Crystal record: Mg3SSe2 (P-6m2)

Mg3SSe2 was derived from Ca3SSe2 (P-6m2; itself a randomly generated crystal) by rearranging the S and Se atoms into a pattern of space group P-6m2, then replacing Ca by Mg.

We optimised the atoms and lattice with plane-wave PBE in VASP, keeping the symmetry. We then ran the hybrid HSE06@PBE (GPAW) on the result. For comparison we relaxed it with the machine-learned potential PET-OMat-S+D3(BJ).

Computing times, on virtual CPUs of a shared server
Method | k-points | One run
PBE (VASP) | 8×8×2 | not given
r2SCAN+D4 (VASP) | 8×8×2 | not given
HSE06@PBE (GPAW) | 5×5×1 | 1.7 min on 4 CPUs
PET-OMat-S+D3(BJ) | n/a | under 1 s on 1 CPU
One run is the wall time to compute the 12-atom cell from scratch, at fixed geometry with those k-points, plus any analysis of its bands, orbitals and charges, which differs between methods.

A machine-learned potential finds that this structure, once disturbed, distorts and gains at least 66 meV per atom. The HSE06@PBE k-mesh misses a band edge, which was reached by a step of 0.24 eV along the PBE bands. The formation energy's elemental references include the S8 molecule.

Hexagonal, P-6m2 (No. 187), with a = 3.794 Å, c = 19.382 Å
Se 2g (0, 0, 0.2441), 2i (2/3, 1/3, 0.4113)
Mg 2h (1/3, 2/3, 0.1601), 2h (1/3, 2/3, 0.3279), 1a (0, 0, 0), 1b (0, 0, 1/2)
S 2i (2/3, 1/3, 0.0837)

Band gap (eV): PBE gives 1.77, HSE06@PBE gives 2.68
Formation energy (eV/atom): PBE gives −1.215, PET-OMat-S+D3(BJ) gives −1.306
Volume per atom (Å³): PBE gives 20.13, PET-OMat-S+D3(BJ) gives 19.29
Harmonic-mean electron mass (m_e): PBE gives 0.430
Harmonic-mean hole mass (m_e): PBE gives 0.57

In PBE the gap is indirect; the valence edge is mainly Se p; the conduction edge is mainly Mg s.

At 0 K, PBE finds it unstable, with imaginary vibration at the zone centre (down to 52i cm⁻¹).